Relaxed crystal structures

NaTlBaO3 (C2/c), relaxed in r2SCAN+rVV10:
{"group": "C2/c", "cell": {"a": 5.798, "b": 11.71, "c": 5.853, "beta": 104.6}, "sites": [["Na", "4e", 0, 0.0615, 0.25], ["Tl", "4e", 0, 0.4387, 0.25], ["Ba", "4e", 0, 0.7539, 0.25], ["O", "4e", 0, 0.2558, 0.25], ["O", "8f", 0.2356, 0.4371, 0.9904]]}

NaLiB2O4 (P21/c), relaxed in r2SCAN+rVV10:
{"group": "P2_1/c", "cell": {"a": 12.571, "b": 4.397, "c": 6.354, "beta": 119.28}, "sites": [["Na", "4e", 0.4365, 0.2509, 0.2584], ["Li", "4e", 0.0328, 0.713, 0.1616], ["B", "4e", 0.2995, 0.681, 0.3232], ["B", "4e", 0.1801, 0.1805, 0.2701], ["O", "4e", 0.4028, 0.7656, 0.3336], ["O", "4e", 0.2826, 0.3635, 0.3426], ["O", "4e", 0.2012, 0.8642, 0.2889], ["O", "4e", 0.0671, 0.2781, 0.1902]]}

NaBeBO3 (P21/c), relaxed in r2SCAN+rVV10:
{"group": "P2_1/c", "cell": {"a": 9.449, "b": 4.606, "c": 6.222, "beta": 121.97}, "sites": [["Na", "4e", 0.4177, 0.2419, 0.2478], ["Be", "4e", 0.0714, 0.1682, 0.2662], ["B", "4e", 0.2282, 0.6628, 0.3003], ["O", "4e", 0.0839, 0.8281, 0.2563], ["O", "4e", 0.2077, 0.3657, 0.3007], ["O", "4e", 0.3636, 0.7791, 0.3248]]}

NaLiB2O4 (P21/c), relaxed in r2SCAN:
{"group": "P2_1/c", "cell": {"a": 12.467, "b": 4.406, "c": 6.472, "beta": 118.08}, "sites": [["Na", "4e", 0.4371, 0.2473, 0.2665], ["Li", "4e", 0.0314, 0.714, 0.1577], ["B", "4e", 0.2998, 0.6797, 0.3309], ["B", "4e", 0.1801, 0.1802, 0.2752], ["O", "4e", 0.4029, 0.7618, 0.3363], ["O", "4e", 0.283, 0.3638, 0.3561], ["O", "4e", 0.2015, 0.8646, 0.2974], ["O", "4e", 0.0663, 0.2772, 0.1844]]}

NaLiB2O4 (P21/c), relaxed in r2SCAN+rVV10:
{"group": "P2_1/c", "cell": {"a": 11.375, "b": 4.396, "c": 6.341, "beta": 105.39}, "sites": [["Na", "4e", 0.4361, 0.254, 0.0375], ["Li", "4e", 0.0329, 0.714, 0.1453], ["B", "4e", 0.2995, 0.684, 0.1728], ["B", "4e", 0.1801, 0.1829, 0.1797], ["O", "4e", 0.4027, 0.7706, 0.1333], ["O", "4e", 0.2824, 0.366, 0.1982], ["O", "4e", 0.2012, 0.8666, 0.1884], ["O", "4e", 0.0673, 0.28, 0.158]]}

NaLiB2O4 (I-4), relaxed in r2SCAN+rVV10:
{"group": "I-4", "cell": {"a": 4.438, "c": 6.356}, "sites": [["B", "2a", 0, 0, 0], ["B", "2c", 0, 0.5, 0.25], ["Li", "2b", 0, 0, 0.5], ["Na", "2d", 0, 0.5, 0.75], ["O", "8g", 0.1327, 0.2573, 0.1197]]}

NaLiB2O4 (R3), relaxed in r2SCAN+rVV10:
{"group": "R3", "cell": {"a": 11.448, "c": 6.07}, "sites": [["Li", "9b", 0.4125, 0.9914, 0.09], ["Na", "9b", 0.5636, -0.0048, 0.5668], ["B", "9b", 0.1283, 0.006, 0.0717], ["B", "9b", 0.8949, 0.0339, 0.5822], ["O", "9b", 0.2466, 0.0146, 0.0614], ["O", "9b", 0.8029, 0.0678, 0.6175], ["O", "9b", 0.8771, -0.006, 0.0764], ["O", "9b", 0.1011, -0.033, 0.5658]]}
